Relaxed structures from a DFT study of an O vacancy in a stack of amorphous SiO2 between Pt(111) electrodes

They can include metastable forms and reference structures, such as a clean host or a free molecule. Learned potentials proposed many of the starting structures, and made any amorphous part.

A periodic cell (O75Pt75Si38), relaxed in r2SCAN:
188
Lattice="10.0476 0 0 0.3865 10.0402 0 0.9044 -0.2155 30.2441" pbc="T T T"
Pt 8.965 0.484 0.014
Pt 4.254 1.77 0.005
Pt 8.649 7.757 0.032
Pt 3.891 9.088 0.047
Pt 6.597 9.963 0.031
Pt 1.588 1.04 0.065
Pt 2.312 3.69 0.117
Pt 5.717 7.026 0.078
Pt 8.559 2.038 2.143
Pt 5.873 1.314 2.203
Pt 6.538 3.996 2.18
Pt 9.303 4.637 2.238
Pt 4.668 5.978 2.224
Pt 10.049 7.292 2.242
Pt 2.776 7.942 2.236
Pt 3.127 0.61 2.339
Pt 1.16 2.627 2.329
Pt 3.884 3.31 2.284
Pt 1.973 5.333 2.274
Pt 7.36 6.62 2.338
Pt 5.488 8.664 2.319
Pt 8.173 9.334 2.291
Pt 0.806 9.957 2.319
Pt 5.458 2.841 4.441
Pt 4.688 0.181 4.524
Pt 7.386 0.831 4.486
Pt 10.079 1.483 4.546
Pt 8.161 3.501 4.458
Pt 0.805 4.184 4.532
Pt 3.526 4.858 4.503
Pt 1.573 6.878 4.467
Pt 9.685 8.837 4.546
Pt 2.723 2.16 4.596
Pt 6.232 5.499 4.611
Pt 8.913 6.166 4.598
Pt 4.288 7.525 4.55
Pt 6.994 8.175 4.572
Pt 2.345 9.555 4.584
Pt 6.981 2.4 6.687
Pt 8.895 0.324 6.753
Pt 4.278 1.701 6.765
Pt 9.682 3.035 6.763
Pt 2.318 3.688 6.795
Pt 5.023 4.376 6.787
Pt 0.43 5.701 6.779
Pt 3.155 6.362 6.779
Pt 1.172 8.354 6.764
Pt 3.891 9.062 6.785
Pt 6.59 9.714 6.761
Pt 7.761 5.047 6.921
Pt 5.807 7.041 6.913
Pt 8.478 7.668 6.858
Pt 1.571 1.021 6.976
Pt 5.803 1.211 8.979
Pt 8.433 1.784 8.997
Pt 1.962 5.241 9.015
Pt 2.637 7.84 9.045
Pt 1.089 2.412 9.149
Pt 3.832 3.17 9.056
Pt 6.499 3.807 9.091
Pt 9.148 4.508 9.105
Pt 9.986 7.169 9.098
Pt 5.385 8.501 9.08
Pt 8.085 9.188 9.091
Pt 0.67 9.783 9.121
Pt 3.011 0.453 9.158
Pt 4.587 5.79 9.351
Pt 7.29 6.53 9.414
O 10.324 3.606 10.691
O 4.82 9.554 10.81
Si 5.887 6.116 11.231
Si 10.063 3.283 12.249
O 5.253 7.273 12.179
O 6.462 4.992 12.258
Si 5.075 8.895 12.266
O 9.562 1.778 12.581
O 8.96 4.332 12.798
O 6.494 9.399 12.891
O 1.473 3.373 12.985
O 3.8 9.291 13.185
Si 7.504 4.607 13.444
Si 9.701 1.035 14.017
O 8.417 0.06 14.143
O 1.056 0.233 14.067
O 3.643 4.654 14.14
O 6.998 3.264 14.197
Si 2.052 4.184 14.229
Si 2.674 9.259 14.332
Si 7.242 9.676 14.296
O 1.025 5.401 14.437
O 2.062 7.771 14.438
O 7.6 5.823 14.505
O 6.031 0.869 14.943
O 9.71 2.178 15.199
Si 1.051 6.8 15.224
O 9.618 7.412 15.221
O 7.195 8.342 15.23
Si 6.408 2.361 15.413
Si 8.077 7.009 15.499
O 2.359 3.404 15.668
Si 3.867 4.099 15.692
O 3.411 9.606 15.725
O 5.07 3.086 15.946
O 7.518 2.166 16.579
Si 9.093 2.543 16.666
O 3.951 5.325 16.734
O 1.554 6.547 16.744
O 7.968 6.498 17.034
O 9.103 4.113 17.116
Si 3.518 9.337 17.302
Si 2.95 6.326 17.532
O 3.661 7.77 17.674
O 4.464 0.036 17.828
O 9.902 1.687 17.769
Si 8.113 5.155 17.919
O 1.799 -0.096 17.989
O 6.614 4.541 18.103
Si 10.554 0.527 18.676
O 5.589 2.216 18.77
O 2.643 5.648 18.961
Si 4.987 0.776 19.145
O 9.785 9.469 19.139
Si 6.015 3.661 19.328
O 8.654 5.445 19.441
O 6.126 -0.1 19.943
O 4.729 4.363 20.011
O 3.721 0.993 20.161
O 0.73 0.965 20.272
Si 3.388 5.213 20.329
O 7.252 3.485 20.378
Si 9.475 0.038 20.678
Si 8.351 4.605 20.82
O 8.225 1.024 21.026
O 3.8 6.586 21.067
O 2.37 4.335 21.242
Si 6.76 0.426 21.367
O 9.765 4.083 21.414
Si 4.046 0.632 21.701
O 9.924 8.945 21.844
O 4.377 9.067 21.823
O 5.536 1.291 21.982
O 7.597 5.383 22.013
Si 1.073 4.439 22.223
Si 4.283 7.531 22.274
O 7.465 9.413 22.552
O 5.772 7.099 22.686
O 3.106 1.251 22.831
O 1.046 5.966 22.812
Si 8.852 8.772 23.081
Si 7.085 6.333 23.196
O 1.215 3.48 23.541
O 8.368 7.289 23.513
O 3.182 7.415 23.46
Si 1.948 6.549 24.039
Si 3.348 1.217 24.422
O 9.549 9.444 24.388
O 6.627 5.59 24.579
O 4.604 0.267 24.911
O 3.375 2.761 24.922
Si 2.053 3.729 24.928
O 2.518 5.284 24.888
O 1.048 7.442 25.025
O 2.039 0.539 25.08
O 5.133 7.583 25.444
Si 10.17 8.608 25.645
Si 5.891 6.204 25.894
Si 5.094 9.103 26.03
O 1.166 3.418 26.27
O 8.926 8.089 26.492
Si 2.026 0.091 26.639
O 4.921 5.162 26.654
O 11.043 9.391 26.767
O 3.737 9.228 26.927
O 6.487 9.222 26.877
O 6.959 6.607 27.033
Si 7.567 8.07 27.319
O 2.129 1.369 27.606
Si 1.739 2.961 27.754
O 3.197 3.739 27.761
Si 4.417 4.756 28.153
O 7.882 8.153 28.91
Pt 10.633 2.948 29.775
Pt 5.895 4.157 29.872
Pt 3.963 6.194 29.915
Pt 7.918 2.304 30.117
Pt 8.639 4.895 30.235
Pt 1.323 5.534 30.205
Pt 2.149 8.225 30.232

A periodic cell (O75Pt75Si38), relaxed in r2SCAN:
188
Lattice="10.0476 0 0 0.3865 10.0402 0 0.9044 -0.2155 30.2441" pbc="T T T"
Pt 7.758 4.398 0.004
Pt 5.817 6.403 0.042
Pt 8.576 6.985 0.041
Pt 3.822 8.421 0.045
Pt 1.561 0.367 0.112
Pt 4.241 1.087 0.086
Pt 6.891 1.824 0.11
Pt 9.613 2.342 0.088
Pt 2.329 3.027 0.115
Pt 6.55 9.099 0.098
Pt 9.35 9.692 0.118
Pt 10.066 6.58 2.214
Pt 3.876 2.675 2.325
Pt 6.541 3.344 2.335
Pt 9.282 3.984 2.281
Pt 1.91 4.651 2.259
Pt 4.592 5.32 2.292
Pt 7.312 5.966 2.323
Pt 2.715 7.307 2.282
Pt 5.425 8.008 2.275
Pt 8.141 8.617 2.341
Pt 5.809 0.645 2.371
Pt 8.504 1.294 2.357
Pt 1.159 1.956 2.401
Pt 0.782 9.282 2.366
Pt 3.49 10.005 2.388
Pt 8.858 5.541 4.545
Pt 1.52 6.236 4.486
Pt 6.946 7.575 4.549
Pt 7.368 0.214 4.604
Pt 2.696 1.551 4.642
Pt 5.402 2.211 4.598
Pt 8.089 2.856 4.634
Pt 0.744 3.559 4.576
Pt 3.477 4.247 4.572
Pt 6.179 4.883 4.617
Pt 4.212 6.92 4.57
Pt 9.653 8.223 4.582
Pt 2.283 8.945 4.623
Pt 5.026 9.578 4.583
Pt 10.071 0.873 4.654
Pt 2.277 3.163 6.83
Pt 10.415 5.156 6.79
Pt 5.774 6.47 6.806
Pt 8.461 7.135 6.827
Pt 1.14 7.816 6.809
Pt 3.833 8.51 6.803
Pt 6.559 9.163 6.805
Pt 9.279 9.831 6.844
Pt 4.225 1.15 6.861
Pt 6.891 1.787 6.936
Pt 9.624 2.489 6.856
Pt 4.987 3.847 6.863
Pt 7.708 4.502 6.927
Pt 3.082 5.816 6.858
Pt 1.561 0.489 7.061
Pt 5.37 8.018 8.976
Pt 8.472 1.372 9.134
Pt 3.819 2.797 9.099
Pt 9.087 4.119 9.109
Pt 1.969 4.854 9.088
Pt 10 6.755 9.088
Pt 2.654 7.46 9.126
Pt 8.089 8.77 9.118
Pt 3.035 0.058 9.232
Pt 5.807 0.77 9.183
Pt 1.101 2.016 9.175
Pt 6.46 3.433 9.17
Pt 0.674 9.356 9.2
Pt 7.29 6.153 9.347
Pt 4.586 5.425 9.461
O 10.495 3.6 10.617
O 4.565 0.034 10.809
Si 5.872 6.26 11.194
O 5.292 7.595 11.931
Si 10.141 3.502 12.202
Si 5.146 9.208 12.176
O 6.474 5.322 12.37
O 9.627 2.02 12.581
O 9.011 4.579 12.647
O 6.546 9.642 12.881
O 1.525 3.687 12.964
O 3.819 9.509 13.061
Si 7.615 4.875 13.43
Si 9.755 1.308 14.031
O 1.114 0.508 14.074
O 8.474 0.327 14.15
O 7.124 3.52 14.174
Si 2.077 4.485 14.232
O 3.653 5.006 14.153
Si 6.911 -0.101 14.285
Si 2.734 9.513 14.256
O 2.106 8.032 14.384
O 1.02 5.673 14.473
O 7.794 6.062 14.512
O 6.097 1.147 14.918
O 9.746 2.499 15.169
Si 1.107 7.094 15.226
O 7.242 8.59 15.195
O 9.69 7.74 15.273
Si 6.481 2.642 15.383
Si 8.157 7.288 15.51
O 2.416 3.667 15.641
O 3.538 9.861 15.608
Si 3.912 4.39 15.679
O 5.139 3.392 15.867
O 7.573 2.463 16.569
Si 9.14 2.881 16.647
O 1.652 6.863 16.731
O 3.996 5.569 16.775
O 7.991 6.808 17.047
O 9.108 4.437 17.156
Si 3.599 9.637 17.196
Si 3.043 6.65 17.527
O 3.795 8.08 17.587
O 4.498 0.401 17.735
O 10.028 2.053 17.699
O 1.837 0.162 17.837
Si 8.111 5.48 17.96
O 6.609 4.872 18.119
Si 10.614 0.817 18.54
O 5.619 2.552 18.739
O 9.77 9.813 18.914
O 2.716 6.091 18.996
Si 4.992 1.114 19.078
Si 6.002 3.99 19.341
O 8.589 5.806 19.5
O 6.11 0.216 19.873
O 4.693 4.657 20.011
O 0.754 1.194 20.149
O 3.709 1.343 20.067
O 7.214 3.836 20.422
Si 3.397 5.56 20.363
Si 9.438 0.325 20.475
O 8.22 1.335 20.867
Si 8.257 4.996 20.902
O 2.294 4.707 21.194
O 3.871 6.848 21.202
Si 6.753 0.768 21.284
O 9.684 4.532 21.513
Si 4.02 0.973 21.612
O 9.86 9.175 21.572
O 4.413 9.404 21.673
O 5.516 1.628 21.9
O 7.419 5.716 22.092
Si 1.046 4.883 22.227
Si 4.289 7.94 22.307
O 7.497 9.789 22.485
O 3.02 1.545 22.719
O 1.088 6.424 22.772
O 5.74 7.558 22.875
Si 8.901 9.095 22.898
Si 7.065 6.748 23.287
O 8.423 7.635 23.383
O 3.122 8.009 23.437
O 1.237 3.954 23.555
Si 1.99 7.005 24.003
O 9.754 9.778 24.096
Si 3.253 1.601 24.315
O 3.48 3.166 24.71
O 2.753 5.745 24.698
O 4.391 0.511 24.77
Si 2.228 4.213 24.833
O 6.712 6.163 24.774
O 1.898 1.182 25.09
O 11.082 7.741 25.072
Si 10.126 8.988 25.477
O 4.897 7.897 25.73
Si 4.886 9.512 26.043
Si 5.923 6.665 26.116
O 8.696 8.612 26.084
O 1.453 4.078 26.26
Si 1.803 0.665 26.626
O 10.902 9.809 26.638
O 6.322 9.782 26.75
O 3.176 -0.172 26.946
O 5.244 5.388 26.852
Si 7.542 8.775 27.195
O 6.91 7.273 27.253
O 3.619 3.567 27.55
O 1.612 1.9 27.655
Si 1.974 3.511 27.715
Si 4.744 4.571 28.166
O 8.226 9.296 28.538
Pt 1.334 4.644 29.668
Pt 5.925 3.581 29.932
Pt 3.976 5.578 30.075
Pt 2.076 7.476 30.213

A periodic cell (O75Pt75Si38), relaxed in r2SCAN:
188
Lattice="10.0476 0 0 0.3865 10.0402 0 0.9044 -0.2155 30.2441" pbc="T T T"
Pt 4.037 1.53 0.044
Pt 10.236 5.554 0.009
Pt 5.603 6.845 0.046
Pt 1.019 8.155 0.029
Pt 3.66 8.817 0.022
Pt 1.392 0.818 0.09
Pt 6.75 2.205 0.075
Pt 9.398 2.837 0.071
Pt 7.557 4.852 0.078
Pt 6.416 9.532 0.051
Pt 8.791 0.158 0.15
Pt 8.361 7.496 0.153
Pt 3.652 3.109 2.189
Pt 1.779 5.083 2.233
Pt 2.933 0.365 2.335
Pt 5.621 1.062 2.294
Pt 1.004 2.423 2.336
Pt 6.346 3.748 2.335
Pt 4.465 5.749 2.277
Pt 2.576 7.684 2.254
Pt 5.277 8.427 2.287
Pt 8.343 1.761 2.365
Pt 9.102 4.43 2.378
Pt 7.156 6.396 2.402
Pt 9.897 7.062 2.37
Pt 7.981 9.093 2.394
Pt 0.643 9.741 2.384
Pt 5.246 2.629 4.543
Pt 3.348 4.628 4.491
Pt 1.428 6.653 4.544
Pt 4.885 9.985 4.535
Pt 7.197 0.641 4.573
Pt 9.927 1.282 4.646
Pt 2.557 1.946 4.563
Pt 7.956 3.297 4.619
Pt 0.635 3.973 4.571
Pt 4.115 7.306 4.574
Pt 6.811 7.975 4.61
Pt 9.521 8.644 4.628
Pt 2.169 9.333 4.607
Pt 6.053 5.302 4.668
Pt 8.741 5.966 4.658
Pt 8.745 0.161 6.833
Pt 4.111 1.515 6.795
Pt 6.81 2.211 6.83
Pt 9.541 2.869 6.842
Pt 2.195 3.511 6.792
Pt 10.342 5.519 6.828
Pt 3.012 6.172 6.825
Pt 1.034 8.185 6.832
Pt 3.743 8.868 6.797
Pt 6.433 9.546 6.796
Pt 4.885 4.206 6.851
Pt 5.662 6.868 6.94
Pt 8.341 7.495 6.896
Pt 1.423 0.852 6.989
Pt 7.612 4.877 6.984
Pt 2.92 0.336 9.142
Pt 5.724 1.088 9.059
Pt 8.371 1.668 9.09
Pt 3.74 3.057 9.089
Pt 9.04 4.395 9.148
Pt 1.902 5.131 9.053
Pt 9.91 7.042 9.133
Pt 2.553 7.736 9.101
Pt 5.289 8.353 9.085
Pt 7.998 9.067 9.115
Pt 1.02 2.29 9.166
Pt 6.396 3.693 9.187
Pt 10.629 9.658 9.186
Pt 4.512 5.672 9.446
Pt 7.216 6.426 9.425
O 10.371 3.638 10.667
O 4.927 9.615 10.762
Si 5.857 6.129 11.276
Si 10.111 3.365 12.243
O 5.258 7.341 12.177
Si 5.099 8.964 12.243
O 6.47 5.065 12.338
O 9.635 1.849 12.555
O 8.994 4.408 12.775
O 6.487 9.478 12.921
O 1.518 3.503 12.975
O 3.76 9.359 13.068
Si 7.561 4.687 13.477
Si 9.735 1.125 14.005
O 8.448 0.15 14.119
O 1.083 0.314 14.103
O 7.064 3.341 14.226
O 3.675 4.763 14.185
Si 2.089 4.272 14.253
Si 2.709 9.327 14.289
Si 7.276 9.758 14.307
O 1.052 5.474 14.508
O 7.692 5.897 14.542
O 2.097 7.844 14.454
O 6.09 0.954 14.972
O 9.725 2.323 15.132
O 7.247 8.42 15.233
Si 1.103 6.885 15.279
O 9.675 7.507 15.29
Si 6.469 2.445 15.442
Si 8.132 7.097 15.541
O 3.564 9.664 15.613
O 2.405 3.449 15.666
Si 3.904 4.166 15.723
O 5.123 3.167 15.96
O 7.597 2.265 16.595
Si 9.163 2.695 16.623
O 3.977 5.359 16.803
O 1.629 6.646 16.794
O 9.139 4.255 17.11
O 7.989 6.612 17.082
Si 3.657 9.425 17.196
Si 3.033 6.431 17.576
O 3.78 7.866 17.611
O 4.609 0.129 17.701
O 10.088 1.882 17.654
O 1.935 0.027 17.842
Si 8.154 5.266 17.964
O 6.664 4.637 18.146
Si 0.644 0.668 18.512
O 5.716 2.279 18.762
O 9.868 9.637 18.881
Si 5.095 0.828 19.055
O 2.757 5.852 19.053
Si 6.077 3.728 19.357
O 8.694 5.539 19.494
O 6.208 -0.072 19.859
O 3.793 1.014 20.027
O 4.748 4.37 20.011
O 0.815 1.06 20.118
Si 9.527 0.149 20.44
O 7.301 3.587 20.428
Si 3.467 5.282 20.395
O 8.286 1.122 20.841
Si 8.379 4.721 20.893
O 3.976 6.558 21.234
Si 6.839 0.516 21.261
O 2.398 4.413 21.26
O 9.799 4.245 21.524
O 9.987 8.997 21.531
Si 4.102 0.685 21.578
O 4.502 9.12 21.709
O 5.588 1.362 21.862
O 7.569 5.457 22.085
Si 1.14 4.593 22.287
Si 4.413 7.646 22.332
O 7.612 9.56 22.472
O 3.089 1.309 22.646
O 1.202 6.143 22.802
O 5.887 7.271 22.851
Si 9.035 8.889 22.855
Si 7.244 6.508 23.258
O 8.59 7.415 23.314
O 3.258 7.692 23.48
O 1.289 3.706 23.663
Si 2.085 6.73 24.04
O 9.884 9.568 24.059
Si 3.363 1.368 24.234
O 4.541 0.313 24.657
O 3.581 2.919 24.656
O 2.788 5.484 24.818
O 6.997 5.928 24.767
Si 2.325 3.933 24.925
O 2.037 0.888 25.026
O 1.11 7.507 25.06
Si 10.227 8.775 25.443
O 5.217 7.699 25.503
Si 5.076 9.274 25.881
Si 6.177 6.502 26.056
O 8.793 8.464 26.064
O 1.728 3.681 26.437
Si 2.006 0.274 26.524
O 11.026 9.57 26.607
O 3.702 9.384 26.746
O 6.436 9.642 26.674
O 5.394 5.309 26.789
Si 7.65 8.666 27.18
O 7.057 7.146 27.263
O 4.071 3.328 27.388
O 2.089 1.428 27.643
Si 2.501 3 27.739
Si 4.816 4.597 28.119
O 8.276 9.261 28.515
Pt 3.836 5.905 29.843
Pt 2.826 3.312 30.023
Pt 5.812 3.973 30.077

A periodic cell (O76Pt75Si38), relaxed in r2SCAN:
189
Lattice="10.0476 0 0 0.3865 10.0402 0 0.9044 -0.2155 30.2441" pbc="T T T"
Pt 6.778 2.457 0.017
Pt 9.473 3.058 0.044
Pt 1.124 8.389 0.034
Pt 1.455 0.991 0.14
Pt 4.11 1.725 0.065
Pt 7.553 5.075 0.136
Pt 0.327 5.727 0.105
Pt 5.586 6.968 0.147
Pt 8.513 7.711 0.102
Pt 3.761 9.038 0.089
Pt 6.448 9.886 0.088
Pt 8.816 0.366 0.153
Pt 2.191 3.669 0.179
Pt 5.722 1.222 2.297
Pt 8.42 1.968 2.284
Pt 6.412 3.939 2.315
Pt 4.53 5.916 2.309
Pt 9.908 7.271 2.317
Pt 2.635 7.875 2.289
Pt 3.008 0.539 2.399
Pt 1.053 2.573 2.411
Pt 3.773 3.244 2.352
Pt 9.161 4.619 2.394
Pt 1.843 5.27 2.358
Pt 7.215 6.593 2.427
Pt 5.332 8.592 2.384
Pt 8.017 9.276 2.394
Pt 0.69 9.905 2.404
Pt 5.326 2.781 4.538
Pt 1.445 6.822 4.54
Pt 4.568 0.121 4.6
Pt 7.276 0.795 4.582
Pt 9.971 1.433 4.643
Pt 8.028 3.446 4.596
Pt 0.687 4.126 4.626
Pt 3.404 4.803 4.567
Pt 4.157 7.465 4.624
Pt 6.869 8.134 4.648
Pt 9.567 8.789 4.625
Pt 2.226 9.49 4.644
Pt 2.604 2.1 4.651
Pt 6.105 5.45 4.694
Pt 8.789 6.116 4.678
Pt 8.795 0.285 6.84
Pt 4.168 1.66 6.841
Pt 6.862 2.352 6.803
Pt 1.079 8.313 6.839
Pt 3.79 9.017 6.846
Pt 6.484 9.678 6.839
Pt 9.576 2.995 6.856
Pt 2.225 3.65 6.857
Pt 4.923 4.345 6.875
Pt 10.378 5.66 6.857
Pt 3.055 6.321 6.857
Pt 8.384 7.633 6.922
Pt 1.467 0.977 7.019
Pt 7.652 5.011 6.999
Pt 5.707 7.004 6.972
Pt 5.744 1.205 9.068
Pt 8.375 1.774 9.094
Pt 3.764 3.169 9.121
Pt 1.915 5.246 9.084
Pt 2.578 7.841 9.13
Pt 5.322 8.473 9.125
Pt 2.944 0.443 9.189
Pt 1.033 2.389 9.188
Pt 6.426 3.8 9.19
Pt 9.067 4.503 9.163
Pt 9.931 7.159 9.158
Pt 8.024 9.18 9.154
Pt 10.653 9.77 9.197
Pt 4.531 5.785 9.452
Pt 7.237 6.529 9.456
O 10.343 3.675 10.692
O 4.904 9.619 10.828
Si 5.87 6.15 11.295
O 5.284 7.339 12.236
Si 10.084 3.35 12.252
O 6.472 5.036 12.316
Si 5.155 8.966 12.287
O 9.549 1.859 12.585
O 9.005 4.422 12.802
O 6.584 9.454 12.899
O 1.509 3.392 12.96
O 3.89 9.417 13.188
Si 7.549 4.654 13.466
O 1.117 0.335 14.001
Si 9.752 1.112 14.012
O 3.744 4.638 14.032
O 8.494 0.113 14.171
O 7.086 3.285 14.199
Si 2.139 4.234 14.157
O 1.155 5.493 14.312
Si 2.734 9.375 14.3
Si 7.321 9.724 14.312
O 2.135 7.882 14.38
O 7.636 5.851 14.546
O 6.106 0.906 14.971
Si 1.136 6.874 15.129
O 9.687 7.445 15.134
O 9.791 2.241 15.206
O 7.27 8.385 15.234
Si 6.489 2.401 15.424
Si 8.16 7.057 15.49
O 2.431 3.504 15.624
Si 3.96 4.154 15.609
O 3.431 9.746 15.703
O 5.14 3.133 15.922
O 7.606 2.223 16.586
O 4.066 5.432 16.585
O 1.638 6.604 16.644
Si 9.183 2.599 16.678
O 8.104 6.576 17.036
O 9.205 4.169 17.129
Si 3.593 9.418 17.262
Si 3.051 6.399 17.403
O 3.748 7.842 17.566
O 4.569 0.069 17.772
O 9.995 1.74 17.778
Si 8.206 5.222 17.905
O 1.896 -0.041 18.009
O 6.704 4.6 18.024
Si 0.594 0.576 18.687
O 5.679 2.254 18.659
O 2.761 5.71 18.822
Si 5.101 0.819 19.078
O 9.869 9.516 19.132
Si 6.102 3.691 19.226
O 8.678 5.518 19.446
O 6.251 -0.032 19.886
O 4.814 4.388 19.899
O 3.835 1.045 20.09
Si 3.474 5.239 20.188
O 0.819 0.987 20.29
O 7.322 3.49 20.289
Si 9.562 0.055 20.684
Si 8.383 4.618 20.79
O 2.408 4.345 21.008
O 3.876 6.566 20.999
O 8.322 1.045 21.057
Si 6.849 0.438 21.346
O 9.81 4.089 21.331
Si 4.138 0.603 21.611
O 4.536 9.033 21.631
O 9.996 8.929 21.819
O 5.608 1.278 21.963
Si 1.166 4.45 22.043
O 7.608 5.312 22.023
Si 4.358 7.54 22.18
O 7.538 9.386 22.506
O 1.146 5.965 22.666
O 5.806 7.072 22.683
O 3.147 1.097 22.752
Si 8.914 8.726 23.046
Si 7.113 6.294 23.193
O 1.433 3.448 23.292
O 3.207 7.536 23.329
O 8.411 7.244 23.464
Si 2.052 6.552 23.891
Si 3.475 1.155 24.327
O 9.625 9.348 24.371
Si 2.31 3.718 24.634
O 2.772 5.275 24.604
O 6.648 5.586 24.594
O 3.616 2.734 24.692
O 4.709 0.192 24.823
O 1.119 7.316 24.96
O 2.157 0.593 25.065
O 5.121 7.554 25.485
Si 10.268 8.496 25.61
O 1.384 3.414 25.918
Si 5.908 6.186 25.918
Si 5.181 9.095 26.009
O 9.037 7.998 26.502
Si 2.101 0.117 26.611
O 4.936 5.148 26.692
O 11.188 9.287 26.682
O 6.607 9.199 26.797
O 3.866 9.35 26.944
O 6.995 6.592 27.04
Si 7.655 8.04 27.306
Si 1.734 3.008 27.447
O 2.015 1.401 27.575
O 3.172 3.715 27.783
Si 4.372 4.747 28.171
O 10.559 3.445 28.368
O 7.905 8.183 28.9
Pt 5.755 4.125 29.936
Pt 3.856 6.16 29.939
